Relaxed structures: Immm K2PtS2(001) on Fm-3m SrO(100)

1 cell of K2PtS2(001) on 2 of SrO(100), with [100] along [011]; the film is strained by +3.2% and +0.9% in the plane and −0.9% along its normal. The learned potential PET-MAD placed the film on the substrate, for up to three pairs of terminations. DFT then relaxed up to 6 Å on each side of the interface, with the rest of the substrate held and the rest of the film rigid, and the same atoms of each slab alone.

The interface (10 K, 14 O, 5 Pt, 10 S and 14 Sr atoms), relaxed in r2SCAN+rVV10:
53
Lattice="3.6408 0 0 0 7.2816 0 0 0 53.76" pbc="T T F"
Sr 3.64 0 7.378
O 1.819 1.816 7.449
Sr 3.64 3.641 7.378
O 1.819 5.457 7.449
O 3.639 0.001 9.929
Sr 1.821 1.822 9.928
O 3.639 3.642 9.929
Sr 1.821 5.463 9.928
Sr 0 0 12.509
O 1.82 1.82 12.509
Sr 0 3.641 12.509
O 1.82 5.461 12.509
O 0 0 15.084
Sr 1.82 1.82 15.084
O 0 3.641 15.084
Sr 1.82 5.461 15.084
Sr 0 0 17.658
O 1.82 1.82 17.658
Sr 0 3.641 17.658
O 1.82 5.461 17.658
Sr 1.818 1.818 20.194
O 3.638 3.645 20.255
Sr 1.818 5.461 20.262
O 3.638 7.274 20.255
O 1.816 1.818 22.625
Sr 3.636 0.08 22.8
Sr 3.636 3.555 22.792
O 1.817 5.458 22.792
K 1.796 5.44 25.296
S 3.615 0.281 26.456
Pt 1.794 1.798 26.46
S 3.615 3.316 26.459
K 1.788 5.436 28.392
K 3.608 1.794 29.316
S 1.786 3.897 31.164
Pt 3.606 5.434 31.165
S 1.786 6.971 31.167
K 3.606 1.794 32.929
K 1.785 5.434 34.012
S 3.606 0.256 35.775
Pt 1.786 1.794 35.776
S 3.606 3.331 35.778
K 1.786 5.435 37.54
K 3.606 1.794 38.624
S 1.786 3.897 40.386
Pt 3.606 5.434 40.388
S 1.786 6.971 40.389
K 3.608 1.795 42.19
K 1.782 5.436 43.175
S 3.602 0.262 45.065
Pt 1.783 1.795 45.066
S 3.605 3.329 45.065
K 1.791 5.438 46.506

The strained slab of Immm K2PtS2(001) alone (10 K, 5 Pt and 10 S atoms), relaxed in r2SCAN+rVV10:
25
Lattice="3.6408 0 0 0 7.2816 0 0 0 34.56" pbc="T T F"
K 1.758 5.428 6.552
S 3.578 0.252 7.997
Pt 1.758 1.787 7.984
S 3.578 3.322 7.997
K 1.757 5.427 9.867
K 3.578 1.786 10.84
S 1.757 3.888 12.667
Pt 3.577 5.425 12.669
S 1.757 6.963 12.67
K 3.577 1.785 14.433
K 1.756 5.425 15.516
S 3.577 0.247 17.279
Pt 1.757 1.785 17.28
S 3.577 3.322 17.282
K 1.756 5.426 19.044
K 3.577 1.785 20.127
S 1.757 3.888 21.89
Pt 3.577 5.425 21.891
S 1.757 6.963 21.893
K 3.579 1.786 23.694
K 1.753 5.427 24.679
S 3.573 0.253 26.569
Pt 1.754 1.786 26.57
S 3.576 3.32 26.569
K 1.762 5.429 28.01
